Relaxed structures from a DFT study of Hf(NMe2)4 adsorbed on Ge(100)-(2×1), with one OH and one H on each dimer, and every OH on the same side of the row

They can include metastable forms and reference structures, such as a clean host or a free molecule. Learned potentials proposed many of the starting structures, and made any amorphous part.

A slab (C8Ge56H48HfN4O4), relaxed in r2SCAN+rVV10 with the first 32 atoms held:
121
Lattice="11.3135 0 0 0 11.3135 0 0 0 35" pbc="T T F"
H 3.679 0.85 5.012
H 9.329 0.845 5
H 4.81 1.982 5.005
H 10.466 1.981 5.005
H 0.845 3.673 5
H 6.507 3.678 5.011
H 1.98 4.81 5.005
H 7.639 4.811 5.005
H 3.673 6.502 5
H 9.335 6.507 5.012
H 4.809 7.638 5.005
H 10.467 7.639 5.005
H 0.85 9.335 5.012
H 6.502 9.33 5
H 1.982 10.467 5.005
H 7.637 10.466 5.005
Ge 2.828 0 5.94
Ge 8.485 0 5.94
Ge 0 2.828 5.94
Ge 5.657 2.828 5.94
Ge 2.828 5.657 5.94
Ge 8.485 5.657 5.94
Ge 0 8.485 5.94
Ge 5.657 8.485 5.94
Ge 1.414 1.414 7.354
Ge 7.071 1.414 7.354
Ge 4.243 4.243 7.354
Ge 9.899 4.243 7.354
Ge 1.414 7.071 7.354
Ge 7.071 7.071 7.354
Ge 4.243 9.899 7.354
Ge 9.899 9.899 7.354
Ge 11.296 0.021 8.761
Ge 2.804 2.847 8.759
Ge 8.516 2.808 8.757
Ge 0.011 5.635 8.761
Ge 5.641 5.681 8.759
Ge 2.851 8.476 8.763
Ge 8.461 8.502 8.763
Ge 5.673 11.283 8.759
Ge 4.23 1.397 10.084
Ge 7.094 4.257 10.081
Ge 9.889 7.065 10.099
Ge 1.423 9.915 10.103
Ge 1.403 4.237 10.245
Ge 4.256 7.086 10.245
Ge 9.904 1.41 10.251
Ge 7.062 9.887 10.255
Ge 5.692 2.799 11.395
Ge 0.014 8.473 11.439
Ge 2.824 0.015 11.505
Ge 8.48 5.662 11.499
Ge 11.31 2.825 11.72
Ge 2.827 5.671 11.662
Ge 5.657 8.484 11.745
Ge 8.486 11.298 11.691
Ge 4.334 4.161 12.877
Ge 7.005 1.48 12.981
Ge 9.832 4.309 13.03
Ge 1.355 7.139 12.988
Ge 9.966 9.798 12.972
Ge 1.468 1.362 13.075
Ge 7.149 7.007 13.085
Ge 4.163 9.975 13.052
Ge 3.424 2.349 14.209
Ge 6.175 5.052 14.205
Ge 5.153 0.54 14.27
Ge 7.976 3.308 14.273
Ge 10.846 6.153 14.27
Ge 9.082 7.938 14.302
Ge 2.283 8.998 14.276
Ge 0.495 10.76 14.257
H 5.243 7.718 15.533
H 6.228 9.195 15.508
H 5.519 0.264 15.737
H 8.307 2.886 15.706
H 11.289 5.805 15.697
H 2.589 8.619 15.732
O 3.28 3.163 15.824
O 5.478 5.387 15.874
O 0.01 11.216 15.924
O 8.851 8.5 15.968
H 4.758 4.758 16.07
C 5.65 8.516 16.157
H 10.67 10.591 16.264
H 8.023 8.135 16.407
H 2.963 2.586 16.528
H 4.803 9.104 16.545
H 9.555 4.453 16.878
H 3.412 6.706 16.942
H 2.449 5.249 17.205
H 9.165 6.147 17.232
N 6.476 7.986 17.23
C 9.111 5.128 17.628
H 7.331 9.897 17.567
C 3.093 5.989 17.706
H 8.049 2.667 17.831
N 7.75 4.763 17.94
Hf 6.163 6.045 18.038
C 6.838 9.091 18.126
N 4.236 5.377 18.353
H 2.462 6.536 18.426
C 7.662 3.44 18.514
H 9.767 5.082 18.513
H 5.951 9.521 18.612
H 6.622 3.181 18.74
H 7.519 8.746 18.903
H 3.251 3.631 19.042
H 8.239 3.359 19.45
C 3.827 4.493 19.418
H 4.696 4.107 19.957
N 6.477 6.529 20.003
H 4.586 7.444 20.116
H 3.186 5.007 20.152
H 8.389 5.723 20.295
C 5.477 7.284 20.731
C 7.645 6.317 20.826
H 5.855 8.272 21.038
H 8.118 7.269 21.12
H 5.159 6.763 21.647
H 7.391 5.793 21.761

A slab (C8Ge56H48HfN4O4), relaxed in r2SCAN+rVV10 with the first 32 atoms held:
121
Lattice="11.3135 0 0 0 11.3135 0 0 0 35" pbc="T T F"
H 3.679 0.85 5.012
H 9.329 0.845 5
H 4.81 1.982 5.005
H 10.466 1.981 5.005
H 0.845 3.673 5
H 6.507 3.678 5.011
H 1.98 4.81 5.005
H 7.639 4.811 5.005
H 3.673 6.502 5
H 9.335 6.507 5.012
H 4.809 7.638 5.005
H 10.467 7.639 5.005
H 0.85 9.335 5.012
H 6.502 9.33 5
H 1.982 10.467 5.005
H 7.637 10.466 5.005
Ge 2.828 0 5.94
Ge 8.485 0 5.94
Ge 0 2.828 5.94
Ge 5.657 2.828 5.94
Ge 2.828 5.657 5.94
Ge 8.485 5.657 5.94
Ge 0 8.485 5.94
Ge 5.657 8.485 5.94
Ge 1.414 1.414 7.354
Ge 7.071 1.414 7.354
Ge 4.243 4.243 7.354
Ge 9.899 4.243 7.354
Ge 1.414 7.071 7.354
Ge 7.071 7.071 7.354
Ge 4.243 9.899 7.354
Ge 9.899 9.899 7.354
Ge 11.293 0.018 8.758
Ge 8.494 2.812 8.765
Ge 2.809 2.85 8.756
Ge 0.023 5.642 8.759
Ge 5.638 5.679 8.763
Ge 2.851 8.458 8.761
Ge 8.463 8.504 8.759
Ge 5.681 11.294 8.759
Ge 4.25 1.422 10.085
Ge 7.063 4.251 10.111
Ge 9.904 7.078 10.092
Ge 1.412 9.888 10.087
Ge 9.888 1.405 10.239
Ge 1.426 4.252 10.242
Ge 7.066 9.89 10.249
Ge 4.252 7.071 10.259
Ge 2.857 11.287 11.429
Ge 5.633 2.844 11.483
Ge 8.504 5.659 11.466
Ge 11.308 8.491 11.473
Ge 0 2.828 11.661
Ge 2.838 5.662 11.717
Ge 5.664 8.482 11.728
Ge 8.48 11.295 11.701
Ge 1.491 1.336 12.913
Ge 6.984 1.467 12.985
Ge 9.861 4.305 12.992
Ge 7.172 7.003 13.029
Ge 1.346 7.145 13.007
Ge 9.944 9.812 13.039
Ge 4.172 9.975 13.031
Ge 4.288 4.178 13.077
Ge 8.015 3.291 14.22
Ge 6.268 5.072 14.227
Ge 0.541 10.819 14.199
Ge 5.124 0.546 14.273
Ge 3.306 2.263 14.252
Ge 10.837 6.139 14.275
Ge 9.063 7.905 14.326
Ge 2.282 9.02 14.262
H 6.281 9.208 15.337
H 5.283 7.751 15.486
H 5.49 0.249 15.734
H 8.336 2.948 15.686
H 11.226 5.752 15.71
H 2.58 8.682 15.729
O 0.275 0.206 15.845
O 2.74 2.6 15.923
O 6.065 5.443 15.995
O 8.837 8.347 16.029
C 5.644 8.63 16.029
H 2.012 2.001 16.141
H 3.624 6.305 16.159
H 4.776 9.264 16.261
H 7.942 8.14 16.428
H 11.099 10.917 16.416
H 6.686 4.89 16.577
H 2.742 4.897 16.761
C 3.1 5.9 17.029
H 2.22 6.537 17.209
N 6.37 8.251 17.226
H 9.274 4.377 17.366
H 7.355 10.118 17.367
H 8.936 6.111 17.499
C 8.786 5.143 17.989
C 6.73 9.452 17.977
H 7.563 2.758 18.208
N 7.37 4.869 18.173
N 3.969 5.862 18.193
Hf 5.928 6.41 18.151
H 5.841 10.023 18.282
C 7.144 3.582 18.804
H 6.073 3.397 18.922
H 9.328 5.166 18.946
H 7.292 9.184 18.872
H 2.882 4.333 19.162
C 3.258 5.35 19.347
H 2.387 5.977 19.597
H 7.608 3.528 19.801
H 4.504 8.194 19.883
N 6.179 6.934 20.095
H 3.913 5.318 20.219
C 5.25 7.91 20.634
H 7.845 5.803 20.659
H 5.762 8.827 20.958
C 7.159 6.538 21.079
H 7.751 7.396 21.432
H 4.705 7.512 21.502
H 6.683 6.092 21.966

A slab (C8Ge56H48HfN4O4), relaxed in r2SCAN+rVV10 with the first 32 atoms held:
121
Lattice="11.3135 0 0 0 11.3135 0 0 0 35" pbc="T T F"
H 3.679 0.85 5.012
H 9.329 0.845 5
H 4.81 1.982 5.005
H 10.466 1.981 5.005
H 0.845 3.673 5
H 6.507 3.678 5.011
H 1.98 4.81 5.005
H 7.639 4.811 5.005
H 3.673 6.502 5
H 9.335 6.507 5.012
H 4.809 7.638 5.005
H 10.467 7.639 5.005
H 0.85 9.335 5.012
H 6.502 9.33 5
H 1.982 10.467 5.005
H 7.637 10.466 5.005
Ge 2.828 0 5.94
Ge 8.485 0 5.94
Ge 0 2.828 5.94
Ge 5.657 2.828 5.94
Ge 2.828 5.657 5.94
Ge 8.485 5.657 5.94
Ge 0 8.485 5.94
Ge 5.657 8.485 5.94
Ge 1.414 1.414 7.354
Ge 7.071 1.414 7.354
Ge 4.243 4.243 7.354
Ge 9.899 4.243 7.354
Ge 1.414 7.071 7.354
Ge 7.071 7.071 7.354
Ge 4.243 9.899 7.354
Ge 9.899 9.899 7.354
Ge 11.295 0.021 8.758
Ge 2.808 2.846 8.759
Ge 8.501 2.81 8.763
Ge 0.02 5.638 8.762
Ge 5.639 5.679 8.76
Ge 2.853 8.46 8.759
Ge 8.462 8.505 8.76
Ge 5.68 11.293 8.762
Ge 4.247 1.417 10.092
Ge 7.071 4.251 10.101
Ge 9.895 7.072 10.093
Ge 1.417 9.896 10.084
Ge 9.895 1.408 10.245
Ge 1.418 4.241 10.247
Ge 4.252 7.069 10.253
Ge 7.069 9.893 10.254
Ge 11.311 8.49 11.449
Ge 2.854 11.287 11.45
Ge 5.652 2.837 11.467
Ge 8.495 5.654 11.476
Ge 11.311 2.824 11.691
Ge 2.836 5.654 11.702
Ge 5.664 8.477 11.723
Ge 8.485 11.304 11.705
Ge 1.493 1.327 12.957
Ge 6.994 1.482 12.993
Ge 4.312 4.177 13.038
Ge 9.843 4.307 13.016
Ge 7.174 7.014 13.036
Ge 1.341 7.143 12.975
Ge 9.965 9.815 13.016
Ge 4.181 9.961 13.035
Ge 3.346 2.272 14.238
Ge 0.551 10.783 14.227
Ge 5.15 0.524 14.275
Ge 7.988 3.313 14.265
Ge 6.229 5.121 14.256
Ge 10.836 6.159 14.263
Ge 9.059 7.948 14.317
Ge 2.302 8.98 14.259
H 5.547 0.217 15.725
H 8.355 2.904 15.701
H 11.296 5.771 15.676
H 2.625 8.572 15.704
O 0.204 0.095 15.883
O 2.837 2.738 15.901
O 5.79 5.618 15.96
O 8.7 8.518 15.951
H 2.137 2.149 16.209
H 5.149 4.995 16.405
H 4.577 9.454 16.438
H 10.909 10.829 16.355
H 8.326 7.801 16.57
H 6.227 8.881 16.706
H 8.361 4.999 16.791
C 5.294 9.15 17.214
H 5.041 2.557 17.344
H 9.793 5.901 17.299
H 6.604 3.379 17.528
C 8.78 5.603 17.601
H 5.496 10.042 17.83
N 7.944 6.767 17.857
C 5.62 3.236 17.988
N 4.784 8.053 18.01
H 2.744 8.624 18.003
H 2.994 3.701 18.204
N 4.944 4.509 18.166
Hf 5.893 6.375 18.222
H 8.893 4.955 18.486
H 9.548 7.987 18.505
C 3.565 8.404 18.701
C 3.653 4.337 18.807
H 5.777 2.716 18.946
H 3.156 5.303 18.934
C 8.579 7.615 18.867
H 7.955 8.487 19.081
H 3.704 9.298 19.327
H 3.246 7.59 19.357
H 3.753 3.882 19.804
H 8.747 7.08 19.811
N 5.941 6.42 20.268
H 5.808 8.511 20.439
H 6.107 4.341 20.534
C 6.103 5.261 21.121
C 5.944 7.629 21.067
H 6.887 7.751 21.623
H 7.045 5.301 21.689
H 5.134 7.617 21.813
H 5.29 5.185 21.86

A slab (C8Ge56H48HfN4O4), relaxed in r2SCAN+rVV10 with the first 32 atoms held:
121
Lattice="11.3135 0 0 0 11.3135 0 0 0 35" pbc="T T F"
H 3.679 0.85 5.012
H 9.329 0.845 5
H 4.81 1.982 5.005
H 10.466 1.981 5.005
H 0.845 3.673 5
H 6.507 3.678 5.011
H 1.98 4.81 5.005
H 7.639 4.811 5.005
H 3.673 6.502 5
H 9.335 6.507 5.012
H 4.809 7.638 5.005
H 10.467 7.639 5.005
H 0.85 9.335 5.012
H 6.502 9.33 5
H 1.982 10.467 5.005
H 7.637 10.466 5.005
Ge 2.828 0 5.94
Ge 8.485 0 5.94
Ge 0 2.828 5.94
Ge 5.657 2.828 5.94
Ge 2.828 5.657 5.94
Ge 8.485 5.657 5.94
Ge 0 8.485 5.94
Ge 5.657 8.485 5.94
Ge 1.414 1.414 7.354
Ge 7.071 1.414 7.354
Ge 4.243 4.243 7.354
Ge 9.899 4.243 7.354
Ge 1.414 7.071 7.354
Ge 7.071 7.071 7.354
Ge 4.243 9.899 7.354
Ge 9.899 9.899 7.354
Ge 11.291 0.017 8.762
Ge 8.494 2.801 8.76
Ge 2.811 2.854 8.759
Ge 0.033 5.645 8.757
Ge 5.632 5.676 8.762
Ge 2.839 8.456 8.762
Ge 8.465 8.51 8.758
Ge 5.682 11.305 8.759
Ge 4.261 1.439 10.094
Ge 7.051 4.227 10.095
Ge 9.919 7.089 10.082
Ge 1.4 9.884 10.098
Ge 9.888 1.404 10.246
Ge 1.432 4.258 10.248
Ge 7.072 9.906 10.243
Ge 4.228 7.058 10.254
Ge 8.524 5.628 11.394
Ge 2.867 11.287 11.41
Ge 5.629 2.86 11.523
Ge 11.292 8.499 11.512
Ge 0.004 2.835 11.658
Ge 5.652 8.483 11.673
Ge 8.475 11.31 11.724
Ge 2.834 5.653 11.756
Ge 1.513 1.343 12.887
Ge 7.165 6.975 12.88
Ge 6.989 1.486 13.022
Ge 9.849 4.311 12.973
Ge 1.331 7.144 13.044
Ge 4.188 9.97 13
Ge 9.929 9.836 13.097
Ge 4.307 4.196 13.152
Ge 8.014 3.33 14.245
Ge 2.307 9.036 14.249
Ge 0.577 10.842 14.198
Ge 5.141 0.504 14.288
Ge 3.317 2.233 14.272
Ge 6.305 5.168 14.263
Ge 10.777 6.157 14.277
Ge 8.959 7.89 14.257
H 5.494 0.113 15.733
H 8.435 2.968 15.678
H 11.099 5.752 15.724
H 2.641 8.771 15.722
O 0.406 0.29 15.839
O 2.675 2.504 15.933
O 6.245 5.957 15.869
O 8.345 8.178 15.92
H 2.646 5.002 15.974
H 1.948 1.88 16.087
H 7.642 7.522 16.082
H 3.806 6.332 16.183
H 2.07 6.628 16.397
H 0.033 11.001 16.491
C 2.875 5.899 16.569
H 6.184 5.323 16.665
H 6.226 2.756 16.852
H 5.95 8.976 16.896
H 4.252 8.527 17.127
H 4.582 3.162 17.38
C 5.627 3.139 17.694
H 8.126 4.087 17.7
C 5.17 8.802 17.651
H 1.53 4.06 17.956
N 2.997 5.574 17.978
N 6.077 4.464 18.101
H 4.987 9.759 18.162
H 0.929 5.67 18.392
H 5.728 2.403 18.506
C 7.475 4.446 18.51
C 1.782 4.983 18.497
N 5.547 7.764 18.585
H 7.617 8.234 18.61
H 7.816 5.451 18.771
Hf 4.771 5.917 18.873
C 6.77 8.092 19.296
H 7.642 3.791 19.377
H 1.891 4.746 19.557
H 6.659 9.016 19.883
H 7.039 7.297 20.002
H 4.123 3.572 20.351
N 4.59 5.563 20.856
C 4.268 4.202 21.237
H 5.042 7.436 21.671
H 5.067 3.742 21.836
H 3.341 4.152 21.827
C 4.802 6.423 21.997
H 5.626 6.064 22.632
H 3.905 6.478 22.631

A slab (C8Ge56H48HfN4O4), relaxed in r2SCAN+rVV10 with the first 32 atoms held:
121
Lattice="11.3135 0 0 0 11.3135 0 0 0 35" pbc="T T F"
H 3.679 0.85 5.012
H 9.329 0.845 5
H 4.81 1.982 5.005
H 10.466 1.981 5.005
H 0.845 3.673 5
H 6.507 3.678 5.011
H 1.98 4.81 5.005
H 7.639 4.811 5.005
H 3.673 6.502 5
H 9.335 6.507 5.012
H 4.809 7.638 5.005
H 10.467 7.639 5.005
H 0.85 9.335 5.012
H 6.502 9.33 5
H 1.982 10.467 5.005
H 7.637 10.466 5.005
Ge 2.828 0 5.94
Ge 8.485 0 5.94
Ge 0 2.828 5.94
Ge 5.657 2.828 5.94
Ge 2.828 5.657 5.94
Ge 8.485 5.657 5.94
Ge 0 8.485 5.94
Ge 5.657 8.485 5.94
Ge 1.414 1.414 7.354
Ge 7.071 1.414 7.354
Ge 4.243 4.243 7.354
Ge 9.899 4.243 7.354
Ge 1.414 7.071 7.354
Ge 7.071 7.071 7.354
Ge 4.243 9.899 7.354
Ge 9.899 9.899 7.354
Ge 11.291 0.017 8.757
Ge 8.502 2.801 8.757
Ge 2.808 2.852 8.759
Ge 0.019 5.648 8.765
Ge 5.638 5.677 8.756
Ge 2.842 8.461 8.762
Ge 8.463 8.509 8.764
Ge 5.684 11.293 8.761
Ge 4.252 1.421 10.085
Ge 7.069 4.238 10.083
Ge 9.896 7.082 10.106
Ge 1.396 9.887 10.095
Ge 9.886 1.394 10.244
Ge 1.421 4.254 10.246
Ge 4.249 7.071 10.245
Ge 7.073 9.902 10.262
Ge 8.483 5.644 11.448
Ge 2.853 11.288 11.423
Ge 5.66 2.836 11.467
Ge 11.287 8.504 11.502
Ge 11.3 2.828 11.661
Ge 2.848 5.661 11.709
Ge 5.659 8.479 11.71
Ge 8.488 11.301 11.742
Ge 1.488 1.341 12.907
Ge 7 1.506 13.018
Ge 4.339 4.185 13.035
Ge 9.839 4.306 12.984
Ge 7.166 7.004 12.997
Ge 1.359 7.151 12.995
Ge 4.176 9.972 13.014
Ge 9.935 9.812 13.12
Ge 3.317 2.288 14.21
Ge 10.862 6.121 14.245
Ge 0.577 10.821 14.217
Ge 5.121 0.546 14.256
Ge 7.999 3.356 14.287
Ge 6.237 5.154 14.288
Ge 9.037 7.838 14.348
Ge 2.307 9.018 14.259
H 6.072 9.177 15.083
H 4.123 6.876 15.302
H 3.599 5.186 15.621
H 5.472 0.2 15.713
H 8.408 2.958 15.716
H 11.291 5.691 15.654
O 5.772 8.523 15.716
H 2.608 8.695 15.729
O 0.38 0.212 15.882
O 2.77 2.694 15.878
C 4.215 6.023 15.972
O 8.53 7.979 16.006
H 2.051 2.097 16.127
N 5.641 5.63 16.086
H 5.108 3.594 16.482
H 0.255 10.837 16.543
C 5.691 4.411 16.925
H 3.851 6.313 16.959
H 8.045 9.903 16.996
H 6.722 4.102 17.074
Hf 6.828 7.508 17.13
H 9.893 6.69 17.279
H 3.957 8.549 17.381
H 9.744 4.976 17.707
H 5.864 10.623 17.703
H 5.247 4.639 17.897
N 7.683 9.6 17.897
C 9.508 6.004 18.03
N 8.084 6.2 18.22
C 4.125 8.366 18.442
H 9.567 8.808 18.36
C 6.712 10.585 18.385
H 7.16 0.268 18.471
N 5.428 7.765 18.665
H 3.309 7.728 18.82
C 8.831 9.475 18.806
H 7.901 4.254 19.042
H 10.062 6.166 18.971
H 4.031 9.332 18.966
H 9.289 10.45 19.012
C 7.66 5.304 19.279
H 6.353 10.274 19.365
H 6.587 5.365 19.459
H 8.494 9.041 19.748
C 5.67 7.697 20.092
H 8.174 5.528 20.229
H 6.695 7.4 20.309
H 4.997 6.98 20.591
H 5.49 8.67 20.578

The free adsorbate (C8H24HfN4), relaxed in r2SCAN+rVV10:
37
C8H24HfN4
Hf 0.018 0.032 -0.008
C -0.549 1.148 2.689
N 0.444 0.4 1.943
C 1.552 -0.011 2.774
H -0.962 0.563 3.525
H -0.132 2.075 3.111
H -1.389 1.431 2.044
H 2.073 0.853 3.212
H 2.275 -0.58 2.187
H 1.22 -0.644 3.611
C -2.917 -0.419 -1.053
N -1.867 -0.747 -0.116
C -2.298 -1.734 0.85
H -3.808 -0.02 -0.543
H -2.58 0.338 -1.765
H -3.243 -1.3 -1.627
H -1.505 -1.941 1.576
H -2.568 -2.688 0.372
H -3.179 -1.394 1.417
C 0.357 3.127 -0.701
N 0.151 1.75 -1.081
C 0.048 1.581 -2.517
H 0.435 3.214 0.384
H -0.471 3.77 -1.035
H 1.28 3.536 -1.139
H -0.081 0.522 -2.777
H -0.809 2.128 -2.938
H 0.952 1.932 -3.037
C 2.61 -0.932 -1.363
N 1.381 -1.313 -0.7
C 1.213 -2.75 -0.67
H 2.71 0.157 -1.395
H 3.493 -1.333 -0.844
H 2.648 -1.303 -2.399
H 0.273 -3.021 -0.181
H 1.194 -3.181 -1.682
H 2.03 -3.243 -0.122
